Relaxed structures from a DFT study of F on O's site in amorphous In-Zn oxide (In:Zn = 5:1)

They can include metastable forms and reference structures, such as a clean host or a free molecule. Learned potentials proposed many of the starting structures, and made any amorphous part.

A periodic cell (FIn60O101Zn12, charge +1), relaxed in r2SCAN:
174
Lattice="13.2524 0 0 0 13.2524 0 0 0 13.2524" pbc="T T T"
In 10.859 6.944 0.025
In 6.774 9.689 0.046
O 4.32 2.388 0.141
O 4.692 9.923 0.241
In 7.507 6.481 0.297
Zn 4.235 11.754 0.337
O 6.358 4.732 0.423
In 10.034 11.425 0.612
O 11.329 2.837 0.677
O 8.787 13.212 0.738
O 5.988 12.752 0.769
O 1.663 4.112 1.035
Zn 9.755 4.313 1.037
O 1.503 9.269 1.296
O 3.035 12.964 1.334
O 6.798 8.084 1.375
O 8.322 10.499 1.413
O 11.667 10.178 1.503
In 10.101 1.344 1.633
In 4.758 1.045 1.754
In 12.922 11.969 1.752
In 1.534 2.181 1.888
In 12.665 4.584 1.868
In 2.318 5.96 1.881
In 12.947 8.295 1.898
O 10.952 7.587 2.014
O 8.759 2.946 2.095
O 8.384 5.707 2.114
O 10.991 12.72 2.079
In 6.943 4.119 2.349
O 3.507 7.668 2.384
In 7.205 12.025 2.447
O 0.487 0.54 2.588
O 0.375 6.341 2.646
Zn 10.25 9.46 2.706
O 10.826 4.711 2.866
O 5.934 2.385 2.959
Zn 7.331 8.631 3.049
O 3.203 1.84 3.089
O 0.324 3.298 3.258
In 2.275 9.358 3.312
O 0.871 11.274 3.284
In 2.404 12.794 3.361
In 9.88 6.525 3.507
O 5.498 12.996 3.487
O 8.335 0.008 3.643
O 10.848 1.641 3.706
O 3.045 5.053 3.659
O 3.467 10.99 3.748
O 6.774 10.418 3.908
O 5.8 4.89 3.97
O 9.101 8.451 3.971
O 0.127 8.872 3.967
In 9.691 3.357 4.07
In 4.313 3.317 4.182
In 4.393 6.893 4.159
In 12.897 1.457 4.321
O 10.747 10.628 4.254
In 10.248 12.783 4.278
Zn 1.251 4.484 4.486
O 6.41 7.554 4.47
In 6.742 1.098 4.636
In 12.812 10.832 4.864
In 5.15 11.351 4.894
O 1.718 0.591 5.137
O 8.977 5.329 5.092
O 2.777 8.175 5.091
O 8.182 2.517 5.247
O 11.264 7.124 5.187
O 12.218 12.917 5.237
In 0.126 7.424 5.421
Zn 7.007 9.119 5.499
In 6.926 5.728 5.566
O 0.162 2.874 5.803
In 10.355 9.12 5.801
O 5.098 1.903 5.862
O 1.093 5.707 5.943
F 10.659 3.594 6.048
O 3.233 3.791 6.061
O 4.825 6.231 6.223
O 1.22 10.545 6.186
O 6.409 12.705 6.185
O 9.654 12.914 6.309
O 5.253 9.514 6.411
In 1.978 2.235 6.543
O 3.787 11.791 6.516
O 8.472 9.787 6.619
In 3.092 9.575 6.73
In 1.822 12.467 6.7
In 10.235 5.916 6.771
O 11.708 10.554 6.794
In 2.874 5.997 6.911
In 8.105 11.842 6.974
In 8.663 2.95 7.182
O 6.784 4.214 7.225
O 7.517 6.982 7.22
In 11.466 12.834 7.342
In 4.891 3.428 7.433
O 0.214 8.165 7.425
In 4.823 0.203 7.45
In 12.31 3.344 7.519
O 10.46 7.836 7.632
In 5.516 7.795 7.671
O 11.986 5.317 7.82
O 2.701 0.805 7.87
O 11.308 1.652 7.983
O 3.347 7.789 7.988
In 0.073 10.202 8.117
O 0.217 12.614 8.058
O 9.316 4.652 8.286
In 8.636 8.453 8.403
O 0.894 2.836 8.455
O 3.475 4.765 8.568
O 8.544 1.689 8.741
O 2.143 10.145 8.722
O 5.269 1.872 8.802
In 12.565 6.999 8.84
In 7.364 5.392 8.97
O 7.714 11.889 8.952
O 6.727 9.004 9.077
In 0.968 0.919 9.446
O 5.661 6.505 9.354
O 4.649 12.447 9.362
O 10.902 12.49 9.387
Zn 7.073 2.123 9.805
In 2.072 3.92 9.796
In 6.117 10.927 9.8
In 10.357 1.404 9.886
In 2.545 8.338 9.916
O 1.127 6.724 9.986
O 8.724 6.698 9.958
O 9.501 9.542 10.021
O 12.702 10.092 10.132
Zn 4.256 5.739 10.34
O 4.478 9.789 10.258
In 2.947 11.234 10.437
In 9.232 11.636 10.393
O 6.957 3.967 10.505
In 10.066 5.203 10.547
In 4.328 0.894 10.602
O 2.526 1.961 10.605
Zn 5.572 8.132 10.634
O 11.566 6.802 10.684
O 1.276 12.514 10.653
O 12.439 1.083 10.813
O 10.884 3.349 10.765
In 12.454 12.13 10.961
O 9.014 0.346 11.179
Zn 8.546 8.201 11.173
In 11.266 9.125 11.245
O 3.863 4.201 11.329
O 3.86 7.378 11.295
O 0.8 4.153 11.433
O 6.189 1.438 11.466
O 2.128 9.582 11.668
O 7.246 11.169 11.711
O 10.767 11.222 11.945
O 3.598 12.637 11.938
In 0.454 6.321 11.966
O 6.881 7.94 12.033
In 12.466 2.785 12.125
In 5.718 3.492 12.164
In 7.384 13.242 12.455
In 2.517 3.184 12.582
O 9.764 8.54 12.624
O 9.355 5.511 12.723
Zn 1.777 13.149 12.672
O 12.703 8.235 12.771
Zn 0.629 9.91 12.818
O 0.245 11.836 13.009
O 1.043 1.701 13.106
O 12.263 5.389 13.228
O 2.071 6.715 13.224
In 3.239 8.45 13.199

A periodic cell (FIn60O101Zn12, charge +1), relaxed in HSE06:
174
Lattice="13.2524 0 0 0 13.2524 0 0 0 13.2524" pbc="T T T"
In 10.892 6.962 0.023
In 6.775 9.691 0.039
O 4.338 2.4 0.145
O 4.698 9.924 0.25
In 7.517 6.479 0.308
Zn 4.263 11.773 0.331
O 6.398 4.715 0.414
In 10.027 11.454 0.611
O 8.853 0.019 0.673
O 11.356 2.845 0.667
O 6.01 12.784 0.781
O 1.698 4.119 1.041
Zn 9.754 4.328 1.053
O 1.495 9.26 1.318
O 3.061 12.975 1.35
O 6.851 8.097 1.364
O 8.285 10.566 1.37
O 11.651 10.189 1.493
In 10.133 1.366 1.623
In 4.756 1.059 1.76
In 12.905 11.972 1.757
In 1.537 2.199 1.899
In 12.664 4.593 1.87
In 2.337 5.965 1.886
In 12.964 8.284 1.923
O 10.984 7.572 2.016
O 8.775 2.949 2.107
O 8.386 5.701 2.121
O 10.989 12.73 2.085
In 6.952 4.112 2.35
O 3.506 7.668 2.405
In 7.174 12.015 2.468
O 0.491 0.552 2.583
O 0.393 6.331 2.625
Zn 10.289 9.452 2.717
O 10.83 4.713 2.872
O 5.942 2.383 2.955
O 3.209 1.872 3.083
Zn 7.319 8.619 3.065
O 0.324 3.311 3.254
In 2.279 9.361 3.323
O 0.84 11.281 3.286
In 2.378 12.791 3.342
In 9.883 6.523 3.508
O 5.5 13.001 3.496
O 10.85 1.644 3.7
O 3.07 5.063 3.66
O 8.327 13.225 3.655
O 3.44 11.01 3.752
O 9.112 8.449 3.948
O 6.724 10.411 3.906
O 5.829 4.867 3.98
O 0.141 8.86 3.989
In 9.696 3.354 4.072
In 4.33 3.323 4.183
In 4.374 6.917 4.182
In 12.893 1.454 4.312
O 10.758 10.626 4.266
In 10.248 12.785 4.279
Zn 1.271 4.512 4.466
O 6.391 7.554 4.477
In 6.744 1.099 4.631
In 12.811 10.831 4.879
In 5.122 11.371 4.888
O 1.721 0.573 5.126
O 8.975 5.336 5.098
O 2.81 8.223 5.085
O 8.191 2.507 5.242
O 11.261 7.123 5.183
O 12.211 12.921 5.231
In 0.091 7.433 5.46
Zn 6.956 9.133 5.514
In 6.918 5.742 5.566
O 0.166 2.854 5.799
In 10.326 9.134 5.799
O 5.112 1.907 5.852
O 1.121 5.743 5.924
F 10.656 3.569 6.05
O 3.234 3.765 6.063
O 4.801 6.233 6.215
O 1.218 10.538 6.204
O 6.397 12.705 6.188
O 9.668 12.873 6.31
In 1.974 2.217 6.524
O 5.231 9.505 6.452
O 3.783 11.786 6.517
O 8.443 9.803 6.604
In 3.087 9.569 6.744
In 1.823 12.459 6.685
In 10.235 5.927 6.767
O 11.72 10.546 6.791
In 2.88 5.966 6.929
In 8.093 11.85 6.966
In 8.62 2.995 7.166
O 6.755 4.227 7.227
O 7.466 6.991 7.224
In 11.473 12.829 7.342
In 4.889 3.4 7.427
In 4.815 0.189 7.451
In 12.318 3.33 7.505
O 0.162 8.152 7.456
O 10.377 7.852 7.571
In 5.49 7.781 7.685
O 2.699 0.798 7.842
O 11.994 5.307 7.796
O 11.368 1.631 8.012
O 3.323 7.77 7.994
O 0.226 12.608 8.041
In 0.065 10.193 8.125
O 9.294 4.676 8.249
In 8.599 8.467 8.39
O 0.897 2.814 8.453
O 3.46 4.731 8.57
O 8.564 1.738 8.72
O 2.133 10.127 8.733
O 5.267 1.851 8.789
In 12.612 6.934 8.87
O 7.711 11.85 8.937
In 7.353 5.394 8.972
O 6.709 8.994 9.092
In 0.953 0.897 9.431
O 5.647 6.493 9.358
O 4.649 12.439 9.361
O 10.907 12.495 9.388
Zn 7.082 2.11 9.805
In 2.1 3.841 9.804
In 6.112 10.921 9.808
In 10.357 1.41 9.873
In 2.555 8.346 9.926
O 8.714 6.674 9.96
O 1.13 6.753 10.032
O 9.489 9.541 10.008
O 12.681 10.112 10.131
Zn 4.235 5.733 10.344
O 4.47 9.797 10.267
In 2.936 11.229 10.441
In 9.233 11.638 10.371
O 6.945 3.96 10.497
In 4.34 0.871 10.601
O 2.535 1.914 10.602
In 10.061 5.212 10.575
Zn 5.575 8.122 10.642
O 1.259 12.504 10.645
O 11.549 6.799 10.657
O 12.44 1.084 10.824
O 10.877 3.358 10.77
In 12.44 12.135 10.969
O 8.976 0.347 11.115
Zn 8.553 8.186 11.164
In 11.259 9.132 11.226
O 3.865 4.178 11.325
O 3.857 7.381 11.294
O 0.825 4.141 11.428
O 6.184 1.427 11.467
O 2.128 9.586 11.68
O 7.223 11.181 11.708
O 10.75 11.234 11.942
O 3.586 12.628 11.932
In 0.494 6.317 12
O 6.892 7.941 12.042
In 12.475 2.789 12.111
In 5.726 3.486 12.16
In 7.4 13.243 12.453
In 2.535 3.183 12.6
O 9.79 8.528 12.597
O 9.377 5.536 12.742
Zn 1.767 13.157 12.663
O 12.71 8.229 12.761
Zn 0.624 9.907 12.834
O 0.239 11.841 13.024
O 1.066 1.717 13.118
O 12.289 5.405 13.233
O 2.105 6.728 13.239
In 3.242 8.468 13.19
